Relaxed structures from a DFT study of SiMe3Cl adsorbed on bare amorphous InGaZnO4

They can include metastable forms and reference structures, such as a clean host or a free molecule. Learned potentials proposed many of the starting structures, and made any amorphous part.

A slab (C3ClGa12H15In12O51SiZn12), relaxed in r2SCAN+rVV10 with the first 49 atoms held:
107
Lattice="10.829 0 0 0.3179 10.7511 0 0 0 32" pbc="T T F"
H 6.159 1.301 5.038
H 9.985 6.903 5
O 6.706 1.677 5.732
H 1.831 8.44 5.737
O 10.09 6.826 5.95
H 6.772 5.285 6.134
O 8.868 9.608 6.05
O 2.513 8.651 6.381
H 3.297 10.146 6.561
Zn 3.717 7.121 6.902
Zn 6.086 3.032 7.03
O 6.423 4.947 6.963
O 2.601 5.678 7.016
In 7.698 0.346 7.124
Zn 0.766 6.134 7.088
Ga 9.493 8.29 7.071
O 3.888 10.652 7.162
O 5.386 7.717 7.442
O 4.489 2.702 8.114
O 0.259 7.92 8.051
O 1.716 3.176 8.243
Zn 1.709 9.127 8.236
Ga 4.83 9.322 8.173
O 7.258 2.042 8.269
In 2.622 1.39 8.402
H 9.552 5.044 8.396
O 10.501 5.272 8.447
O 8.415 7.617 8.45
O 6.345 10.305 8.376
In 3.377 4.463 8.578
In 6.727 6.307 8.645
O 9.246 10.389 8.787
O 0.994 0.127 8.881
O 3.435 8.629 9.243
In 5.629 1.426 9.6
O 8.09 4.944 9.619
O 4.987 5.459 9.582
Ga 10.218 0.599 9.681
O 9.913 2.411 9.734
Zn 8.079 2.971 9.749
In 10.23 7.105 9.838
In 7.68 9.351 9.783
In 0.573 3.853 9.89
O 3.678 0.929 10.12
O 2.184 5.177 10.183
Zn 4.381 7.154 10.381
O 6.287 7.765 10.385
O 6.467 2.804 10.964
Zn 2.419 8.977 10.968
O 6.563 0.066 11.005
O 0.611 8.415 10.981
O 10.435 5.53 11.193
O 8.83 8.29 11.181
Zn 5.691 4.552 11.292
O 1.504 2.465 11.423
Ga 8.696 5.012 11.415
O 9.985 0.283 11.519
Ga 2.926 1.262 11.797
O 3.235 7.311 11.918
Ga 7.114 7.517 12.119
Ga 10.21 9.25 12.075
In 2.367 5.392 12.226
O 7.148 5.664 12.162
O 9.021 3.424 12.279
O 2.871 10.257 12.292
In 10.647 2.018 12.618
O 4.256 4.562 12.608
In 6.411 1.162 12.684
O 4.358 1.673 12.898
O 5.785 8.393 13.242
Zn 3.891 8.479 13.356
O 8.352 7.824 13.557
O 1.224 4.724 13.828
O 10.687 9.582 13.847
O 6.535 2.887 13.946
Ga 4.691 3.275 13.851
O 1.363 1.491 14.018
Ga 8.277 3.391 14
Zn 1.87 10.397 14.001
O 7.479 10.631 14.24
O 9.37 1.939 14.335
Ga 7.04 8.88 14.526
Zn 9.047 0.101 14.638
O 2.509 8.723 14.671
O 8.852 4.946 14.825
Zn 0.802 8.053 14.812
Ga 8.583 6.801 15.091
In 1.94 3.072 15.214
Ga 10.742 5.04 15.161
O 3.896 3.293 15.443
O 10.436 6.843 15.494
O 7.379 7.83 15.987
H 7.424 2.561 16.422
O 0.464 3.833 16.353
H 6.001 0.209 16.608
Cl 9.786 10.361 16.938
H 9.066 2.796 17.093
C 8.043 2.483 17.32
C 6.658 10.673 17.607
H 6.738 9.585 17.655
Si 7.947 0.759 17.979
H 7.625 3.175 18.058
H 5.581 0.256 18.32
C 8.492 0.596 19.742
H 9.48 1.033 19.891
H 8.841 10.302 20.055
H 7.788 1.123 20.392

A slab (C3ClGa12H15In12O51SiZn12), relaxed in r2SCAN+rVV10 with the first 49 atoms held:
107
Lattice="10.829 0 0 0.3179 10.7511 0 0 0 32" pbc="T T F"
H 6.159 1.301 5.038
H 9.985 6.903 5
O 6.706 1.677 5.732
H 1.831 8.44 5.737
O 10.09 6.826 5.95
H 6.772 5.285 6.134
O 8.868 9.608 6.05
O 2.513 8.651 6.381
H 3.297 10.146 6.561
Zn 3.717 7.121 6.902
Zn 6.086 3.032 7.03
O 6.423 4.947 6.963
O 2.601 5.678 7.016
In 7.698 0.346 7.124
Zn 0.766 6.134 7.088
Ga 9.493 8.29 7.071
O 3.888 10.652 7.162
O 5.386 7.717 7.442
O 4.489 2.702 8.114
O 0.259 7.92 8.051
O 1.716 3.176 8.243
Zn 1.709 9.127 8.236
Ga 4.83 9.322 8.173
O 7.258 2.042 8.269
In 2.622 1.39 8.402
H 9.552 5.044 8.396
O 10.501 5.272 8.447
O 8.415 7.617 8.45
O 6.345 10.305 8.376
In 3.377 4.463 8.578
In 6.727 6.307 8.645
O 9.246 10.389 8.787
O 0.994 0.127 8.881
O 3.435 8.629 9.243
In 5.629 1.426 9.6
O 8.09 4.944 9.619
O 4.987 5.459 9.582
Ga 10.218 0.599 9.681
O 9.913 2.411 9.734
Zn 8.079 2.971 9.749
In 10.23 7.105 9.838
In 7.68 9.351 9.783
In 0.573 3.853 9.89
O 3.678 0.929 10.12
O 2.184 5.177 10.183
Zn 4.381 7.154 10.381
O 6.287 7.765 10.385
O 6.467 2.804 10.964
Zn 2.419 8.977 10.968
O 6.564 0.065 11.008
O 0.611 8.42 10.97
O 10.434 5.531 11.193
O 8.829 8.291 11.184
Zn 5.689 4.55 11.292
O 1.506 2.466 11.42
Ga 8.694 5.013 11.416
O 9.984 0.288 11.519
Ga 2.927 1.261 11.799
O 3.235 7.31 11.92
Ga 7.113 7.516 12.12
Ga 10.213 9.253 12.067
In 2.365 5.391 12.228
O 7.144 5.664 12.16
O 9.02 3.43 12.286
O 2.875 10.254 12.292
In 10.648 2.025 12.617
O 4.252 4.558 12.606
In 6.417 1.162 12.686
O 4.361 1.669 12.898
O 5.789 8.402 13.244
Zn 3.893 8.483 13.355
O 8.348 7.812 13.56
O 1.214 4.718 13.826
O 10.692 9.572 13.835
O 6.534 2.889 13.938
Ga 4.689 3.273 13.85
O 1.365 1.488 14.011
Ga 8.274 3.393 14.008
Zn 1.87 10.394 14.001
O 9.375 1.945 14.335
O 7.499 10.636 14.255
Ga 7.049 8.887 14.524
Zn 9.07 0.101 14.638
O 2.513 8.724 14.674
O 8.844 4.944 14.849
Zn 0.806 8.051 14.816
Ga 8.588 6.807 15.104
In 1.936 3.067 15.213
Ga 10.74 5.034 15.169
O 3.891 3.301 15.44
O 10.441 6.839 15.498
O 7.403 7.863 16
H 7.168 1.672 16.299
O 0.466 3.827 16.36
H 8.534 2.699 16.82
Cl 10.155 10.378 16.873
C 7.731 2.039 17.16
H 7.042 2.624 17.776
H 7.234 9.53 17.831
Si 8.453 0.676 18.175
C 7.579 10.111 18.69
H 10.273 2.022 19.116
H 6.713 10.559 19.183
H 8.046 9.413 19.387
C 9.551 1.312 19.523
H 10.092 0.506 20.021
H 8.951 1.832 20.274

A slab (C3ClGa12H15In12O51SiZn12), relaxed in r2SCAN+rVV10 with the first 49 atoms held:
107
Lattice="10.829 0 0 0.3179 10.7511 0 0 0 32" pbc="T T F"
H 6.159 1.301 5.038
H 9.985 6.903 5
O 6.706 1.677 5.732
H 1.831 8.44 5.737
O 10.09 6.826 5.95
H 6.772 5.285 6.134
O 8.868 9.608 6.05
O 2.513 8.651 6.381
H 3.297 10.146 6.561
Zn 3.717 7.121 6.902
Zn 6.086 3.032 7.03
O 6.423 4.947 6.963
O 2.601 5.678 7.016
In 7.698 0.346 7.124
Zn 0.766 6.134 7.088
Ga 9.493 8.29 7.071
O 3.888 10.652 7.162
O 5.386 7.717 7.442
O 4.489 2.702 8.114
O 0.259 7.92 8.051
O 1.716 3.176 8.243
Zn 1.709 9.127 8.236
Ga 4.83 9.322 8.173
O 7.258 2.042 8.269
In 2.622 1.39 8.402
H 9.552 5.044 8.396
O 10.501 5.272 8.447
O 8.415 7.617 8.45
O 6.345 10.305 8.376
In 3.377 4.463 8.578
In 6.727 6.307 8.645
O 9.246 10.389 8.787
O 0.994 0.127 8.881
O 3.435 8.629 9.243
In 5.629 1.426 9.6
O 8.09 4.944 9.619
O 4.987 5.459 9.582
Ga 10.218 0.599 9.681
O 9.913 2.411 9.734
Zn 8.079 2.971 9.749
In 10.23 7.105 9.838
In 7.68 9.351 9.783
In 0.573 3.853 9.89
O 3.678 0.929 10.12
O 2.184 5.177 10.183
Zn 4.381 7.154 10.381
O 6.287 7.765 10.385
O 6.467 2.804 10.964
Zn 2.419 8.977 10.968
O 6.57 0.07 11
O 0.617 8.411 10.984
O 10.425 5.524 11.192
O 8.84 8.296 11.174
Zn 5.69 4.555 11.296
O 1.518 2.458 11.356
Ga 8.691 5.002 11.421
O 9.992 0.294 11.539
Ga 2.922 1.26 11.81
O 3.235 7.3 11.918
Ga 7.122 7.518 12.119
Ga 10.221 9.248 12.07
In 2.374 5.374 12.232
O 7.148 5.665 12.162
O 9.005 3.409 12.294
O 2.913 10.234 12.296
In 10.682 2.086 12.593
O 4.268 4.561 12.623
In 6.412 1.195 12.658
O 4.366 1.676 12.9
O 5.807 8.397 13.241
Zn 3.914 8.504 13.316
O 8.367 7.83 13.545
O 1.202 4.638 13.779
O 1.435 1.501 13.888
Ga 4.689 3.275 13.868
O 10.71 9.582 13.86
O 6.546 2.889 13.956
Ga 8.288 3.391 14.038
Zn 1.91 10.407 14.02
O 7.528 10.638 14.182
Zn 9.072 0.144 14.391
O 9.446 1.976 14.388
Ga 7.053 8.898 14.525
O 2.545 8.722 14.667
O 8.874 4.954 14.827
Zn 0.856 8.038 14.81
Ga 10.779 5.026 15.139
Ga 8.622 6.816 15.082
In 1.922 2.956 15.29
H 4.691 0.346 15.451
O 3.888 3.25 15.453
O 10.477 6.838 15.456
H 4.507 9.417 15.856
O 7.454 7.879 15.99
C 4.973 10.333 16.232
O 0.511 3.879 16.373
H 5.991 10.119 16.576
Cl 1.73 0.667 17.013
H 4.449 2.497 17.636
Si 3.696 0.175 17.707
C 4.372 1.738 18.42
H 3.251 8.707 18.448
H 5.371 1.558 18.826
C 3.738 9.559 18.925
H 3.741 2.119 19.224
H 4.699 9.216 19.317
H 3.124 9.884 19.766

A slab (C3ClGa12H15In12O51SiZn12), relaxed in r2SCAN+rVV10 with the first 49 atoms held:
107
Lattice="10.829 0 0 0.3179 10.7511 0 0 0 32" pbc="T T F"
H 6.159 1.301 5.038
H 9.985 6.903 5
O 6.706 1.677 5.732
H 1.831 8.44 5.737
O 10.09 6.826 5.95
H 6.772 5.285 6.134
O 8.868 9.608 6.05
O 2.513 8.651 6.381
H 3.297 10.146 6.561
Zn 3.717 7.121 6.902
Zn 6.086 3.032 7.03
O 6.423 4.947 6.963
O 2.601 5.678 7.016
In 7.698 0.346 7.124
Zn 0.766 6.134 7.088
Ga 9.493 8.29 7.071
O 3.888 10.652 7.162
O 5.386 7.717 7.442
O 4.489 2.702 8.114
O 0.259 7.92 8.051
O 1.716 3.176 8.243
Zn 1.709 9.127 8.236
Ga 4.83 9.322 8.173
O 7.258 2.042 8.269
In 2.622 1.39 8.402
H 9.552 5.044 8.396
O 10.501 5.272 8.447
O 8.415 7.617 8.45
O 6.345 10.305 8.376
In 3.377 4.463 8.578
In 6.727 6.307 8.645
O 9.246 10.389 8.787
O 0.994 0.127 8.881
O 3.435 8.629 9.243
In 5.629 1.426 9.6
O 8.09 4.944 9.619
O 4.987 5.459 9.582
Ga 10.218 0.599 9.681
O 9.913 2.411 9.734
Zn 8.079 2.971 9.749
In 10.23 7.105 9.838
In 7.68 9.351 9.783
In 0.573 3.853 9.89
O 3.678 0.929 10.12
O 2.184 5.177 10.183
Zn 4.381 7.154 10.381
O 6.287 7.765 10.385
O 6.467 2.804 10.964
Zn 2.419 8.977 10.968
O 6.564 0.065 11.007
O 0.611 8.42 10.97
O 10.433 5.531 11.193
O 8.829 8.291 11.184
Zn 5.688 4.549 11.292
O 1.506 2.465 11.421
Ga 8.693 5.012 11.416
O 9.985 0.288 11.52
Ga 2.927 1.261 11.799
O 3.235 7.309 11.92
Ga 7.112 7.515 12.119
Ga 10.213 9.253 12.067
In 2.364 5.39 12.228
O 7.144 5.662 12.16
O 9.02 3.429 12.286
O 2.875 10.254 12.292
In 10.648 2.026 12.618
O 4.252 4.557 12.607
In 6.418 1.163 12.685
O 4.362 1.668 12.898
O 5.79 8.401 13.245
Zn 3.893 8.482 13.355
O 8.348 7.808 13.559
O 1.213 4.716 13.825
O 10.692 9.572 13.836
O 6.533 2.889 13.938
Ga 4.689 3.272 13.851
O 1.365 1.488 14.012
Ga 8.273 3.393 14.009
Zn 1.871 10.394 14
O 7.503 10.634 14.249
O 9.376 1.947 14.339
Ga 7.051 8.886 14.521
Zn 9.072 0.103 14.639
O 2.513 8.723 14.674
Zn 0.806 8.053 14.82
O 8.844 4.943 14.851
Ga 8.589 6.806 15.103
In 1.936 3.066 15.215
Ga 10.741 5.034 15.17
O 3.892 3.298 15.441
O 10.441 6.838 15.497
O 7.408 7.867 16.001
H 7.097 1.545 16.282
O 0.47 3.832 16.362
H 8.393 2.643 16.825
Cl 10.168 10.38 16.873
C 7.627 1.935 17.153
H 6.899 2.479 17.762
H 7.282 9.397 17.836
Si 8.414 0.612 18.173
C 7.608 9.992 18.694
H 10.171 2.044 19.113
H 6.727 10.398 19.198
H 8.114 9.315 19.386
C 9.476 1.307 19.52
H 10.046 0.53 20.031
H 8.848 1.808 20.261

A slab (C3ClGa12H15In12O51SiZn12), relaxed in r2SCAN+rVV10 with the first 49 atoms held:
107
Lattice="10.829 0 0 0.3179 10.7511 0 0 0 32" pbc="T T F"
H 6.159 1.301 5.038
H 9.985 6.903 5
O 6.706 1.677 5.732
H 1.831 8.44 5.737
O 10.09 6.826 5.95
H 6.772 5.285 6.134
O 8.868 9.608 6.05
O 2.513 8.651 6.381
H 3.297 10.146 6.561
Zn 3.717 7.121 6.902
Zn 6.086 3.032 7.03
O 6.423 4.947 6.963
O 2.601 5.678 7.016
In 7.698 0.346 7.124
Zn 0.766 6.134 7.088
Ga 9.493 8.29 7.071
O 3.888 10.652 7.162
O 5.386 7.717 7.442
O 4.489 2.702 8.114
O 0.259 7.92 8.051
O 1.716 3.176 8.243
Zn 1.709 9.127 8.236
Ga 4.83 9.322 8.173
O 7.258 2.042 8.269
In 2.622 1.39 8.402
H 9.552 5.044 8.396
O 10.501 5.272 8.447
O 8.415 7.617 8.45
O 6.345 10.305 8.376
In 3.377 4.463 8.578
In 6.727 6.307 8.645
O 9.246 10.389 8.787
O 0.994 0.127 8.881
O 3.435 8.629 9.243
In 5.629 1.426 9.6
O 8.09 4.944 9.619
O 4.987 5.459 9.582
Ga 10.218 0.599 9.681
O 9.913 2.411 9.734
Zn 8.079 2.971 9.749
In 10.23 7.105 9.838
In 7.68 9.351 9.783
In 0.573 3.853 9.89
O 3.678 0.929 10.12
O 2.184 5.177 10.183
Zn 4.381 7.154 10.381
O 6.287 7.765 10.385
O 6.467 2.804 10.964
Zn 2.419 8.977 10.968
O 0.601 8.454 10.916
O 6.558 0.056 11.023
O 10.432 5.535 11.196
O 8.815 8.286 11.213
Zn 5.695 4.552 11.29
O 1.501 2.445 11.405
Ga 8.703 4.991 11.417
O 9.96 0.303 11.501
Ga 2.929 1.256 11.808
O 3.232 7.313 11.923
Ga 7.102 7.508 12.098
Ga 10.23 9.272 12.052
In 2.367 5.394 12.23
O 7.167 5.666 12.178
O 9.028 3.409 12.291
O 2.883 10.243 12.298
In 10.656 1.997 12.629
O 4.267 4.574 12.602
In 6.444 1.185 12.686
O 4.378 1.675 12.892
O 5.741 8.361 13.252
Zn 3.808 8.461 13.411
O 8.303 7.853 13.598
Ga 4.701 3.279 13.84
O 1.218 4.678 13.796
O 10.696 9.618 13.782
O 6.549 2.904 13.937
O 1.408 1.496 13.989
Ga 8.301 3.359 14.021
Zn 1.859 10.389 13.999
O 7.515 10.663 14.299
O 9.383 1.915 14.354
Ga 7.011 8.951 14.43
Zn 9.119 0.095 14.825
O 8.879 4.917 14.837
O 2.487 8.758 14.771
Ga 8.655 6.749 14.994
In 1.96 3.055 15.218
Ga 10.813 5.063 15.171
Zn 0.666 8.384 15.206
O 3.912 3.357 15.43
O 10.429 6.844 15.488
O 7.295 7.739 15.915
H 4.78 5.885 16.13
H 4.171 7.556 16.225
O 0.545 3.887 16.377
Cl 10.265 9.86 16.717
C 4.724 6.776 16.763
Si 6.398 7.355 17.312
H 7.463 5.126 17.499
H 4.114 6.504 17.63
H 5.807 9.716 17.74
C 7.392 6.017 18.13
C 6.314 8.924 18.298
H 8.407 6.355 18.358
H 7.315 9.28 18.551
H 6.931 5.704 19.069
H 5.758 8.779 19.227

A slab (C3ClGa12H15In12O51SiZn12), relaxed in r2SCAN+rVV10 with the first 49 atoms held:
107
Lattice="10.829 0 0 0.3179 10.7511 0 0 0 32" pbc="T T F"
H 6.159 1.301 5.038
H 9.985 6.903 5
O 6.706 1.677 5.732
H 1.831 8.44 5.737
O 10.09 6.826 5.95
H 6.772 5.285 6.134
O 8.868 9.608 6.05
O 2.513 8.651 6.381
H 3.297 10.146 6.561
Zn 3.717 7.121 6.902
Zn 6.086 3.032 7.03
O 6.423 4.947 6.963
O 2.601 5.678 7.016
In 7.698 0.346 7.124
Zn 0.766 6.134 7.088
Ga 9.493 8.29 7.071
O 3.888 10.652 7.162
O 5.386 7.717 7.442
O 4.489 2.702 8.114
O 0.259 7.92 8.051
O 1.716 3.176 8.243
Zn 1.709 9.127 8.236
Ga 4.83 9.322 8.173
O 7.258 2.042 8.269
In 2.622 1.39 8.402
H 9.552 5.044 8.396
O 10.501 5.272 8.447
O 8.415 7.617 8.45
O 6.345 10.305 8.376
In 3.377 4.463 8.578
In 6.727 6.307 8.645
O 9.246 10.389 8.787
O 0.994 0.127 8.881
O 3.435 8.629 9.243
In 5.629 1.426 9.6
O 8.09 4.944 9.619
O 4.987 5.459 9.582
Ga 10.218 0.599 9.681
O 9.913 2.411 9.734
Zn 8.079 2.971 9.749
In 10.23 7.105 9.838
In 7.68 9.351 9.783
In 0.573 3.853 9.89
O 3.678 0.929 10.12
O 2.184 5.177 10.183
Zn 4.381 7.154 10.381
O 6.287 7.765 10.385
O 6.467 2.804 10.964
Zn 2.419 8.977 10.968
O 0.602 8.454 10.916
O 6.56 0.058 11.021
O 10.431 5.534 11.196
O 8.816 8.286 11.21
Zn 5.691 4.551 11.296
O 1.502 2.444 11.403
Ga 8.701 4.991 11.417
O 9.96 0.303 11.502
Ga 2.931 1.256 11.81
O 3.235 7.312 11.924
Ga 7.104 7.508 12.098
Ga 10.229 9.271 12.052
In 2.369 5.393 12.231
O 7.165 5.666 12.178
O 9.023 3.41 12.293
O 2.894 10.239 12.298
In 10.655 2.002 12.625
O 4.268 4.574 12.616
In 6.453 1.196 12.68
O 4.384 1.676 12.885
O 5.751 8.365 13.258
Zn 3.818 8.472 13.402
O 8.31 7.851 13.593
Ga 4.698 3.272 13.85
O 1.217 4.673 13.796
O 10.702 9.616 13.781
O 6.55 2.909 13.942
O 1.407 1.488 13.978
Ga 8.302 3.366 14.028
Zn 1.863 10.382 13.995
O 7.54 10.676 14.284
O 9.397 1.931 14.363
Ga 7.028 8.969 14.423
Zn 9.139 0.107 14.823
O 8.879 4.926 14.846
O 2.498 8.753 14.769
Ga 8.664 6.76 14.998
In 1.947 3.039 15.219
Ga 10.816 5.065 15.171
Zn 0.676 8.387 15.21
O 3.901 3.308 15.436
O 10.439 6.847 15.488
H 4.796 6.052 15.875
O 7.335 7.782 15.924
H 4.474 9.024 16.278
O 0.545 3.889 16.38
Cl 10.305 9.886 16.716
H 5.985 5.107 16.767
C 5.324 5.977 16.83
C 5.152 9.041 17.141
H 5.733 9.969 17.126
Si 6.247 7.538 17.21
H 4.572 5.743 17.588
H 4.505 9.088 18.021
H 7.969 6.599 18.706
C 7.266 7.436 18.754
H 7.845 8.35 18.9
H 6.638 7.284 19.635

A slab (C3ClGa12H15In12O51SiZn12), relaxed in r2SCAN+rVV10 with the first 49 atoms held:
107
Lattice="10.829 0 0 0.3179 10.7511 0 0 0 32" pbc="T T F"
H 6.159 1.301 5.038
H 9.985 6.903 5
O 6.706 1.677 5.732
H 1.831 8.44 5.737
O 10.09 6.826 5.95
H 6.772 5.285 6.134
O 8.868 9.608 6.05
O 2.513 8.651 6.381
H 3.297 10.146 6.561
Zn 3.717 7.121 6.902
Zn 6.086 3.032 7.03
O 6.423 4.947 6.963
O 2.601 5.678 7.016
In 7.698 0.346 7.124
Zn 0.766 6.134 7.088
Ga 9.493 8.29 7.071
O 3.888 10.652 7.162
O 5.386 7.717 7.442
O 4.489 2.702 8.114
O 0.259 7.92 8.051
O 1.716 3.176 8.243
Zn 1.709 9.127 8.236
Ga 4.83 9.322 8.173
O 7.258 2.042 8.269
In 2.622 1.39 8.402
H 9.552 5.044 8.396
O 10.501 5.272 8.447
O 8.415 7.617 8.45
O 6.345 10.305 8.376
In 3.377 4.463 8.578
In 6.727 6.307 8.645
O 9.246 10.389 8.787
O 0.994 0.127 8.881
O 3.435 8.629 9.243
In 5.629 1.426 9.6
O 8.09 4.944 9.619
O 4.987 5.459 9.582
Ga 10.218 0.599 9.681
O 9.913 2.411 9.734
Zn 8.079 2.971 9.749
In 10.23 7.105 9.838
In 7.68 9.351 9.783
In 0.573 3.853 9.89
O 3.678 0.929 10.12
O 2.184 5.177 10.183
Zn 4.381 7.154 10.381
O 6.287 7.765 10.385
O 6.467 2.804 10.964
Zn 2.419 8.977 10.968
O 0.602 8.454 10.916
O 6.558 0.057 11.022
O 10.432 5.535 11.196
O 8.815 8.286 11.212
Zn 5.694 4.552 11.29
O 1.501 2.445 11.406
Ga 8.703 4.99 11.417
O 9.96 0.303 11.501
Ga 2.929 1.256 11.809
O 3.232 7.313 11.923
Ga 7.103 7.507 12.097
Ga 10.23 9.272 12.052
In 2.366 5.394 12.231
O 7.167 5.665 12.177
O 9.028 3.41 12.294
O 2.885 10.243 12.299
In 10.656 1.998 12.63
O 4.266 4.573 12.602
In 6.446 1.188 12.684
O 4.379 1.676 12.891
O 5.743 8.364 13.25
Zn 3.809 8.463 13.41
O 8.305 7.85 13.596
Ga 4.7 3.279 13.841
O 1.216 4.679 13.797
O 10.698 9.618 13.782
O 6.549 2.905 13.937
O 1.409 1.494 13.989
Ga 8.301 3.36 14.025
Zn 1.861 10.387 13.999
O 7.52 10.666 14.293
O 9.387 1.918 14.358
Ga 7.016 8.956 14.424
Zn 9.122 0.097 14.824
O 8.876 4.918 14.846
O 2.489 8.755 14.771
Ga 8.653 6.75 14.997
In 1.959 3.054 15.218
Ga 10.812 5.063 15.173
Zn 0.667 8.383 15.205
O 3.912 3.35 15.432
O 10.428 6.844 15.489
O 7.295 7.748 15.912
H 4.186 7.386 16.21
H 4.901 5.759 16.284
O 0.545 3.886 16.378
Cl 10.261 9.858 16.717
C 4.779 6.701 16.827
Si 6.395 7.461 17.328
H 5.616 9.805 17.424
H 4.174 6.476 17.711
H 7.643 5.376 17.8
C 6.165 9.135 18.094
C 7.465 6.319 18.326
H 7.126 9.6 18.322
H 8.434 6.776 18.541
H 5.588 9.074 19.02
H 6.996 6.067 19.279
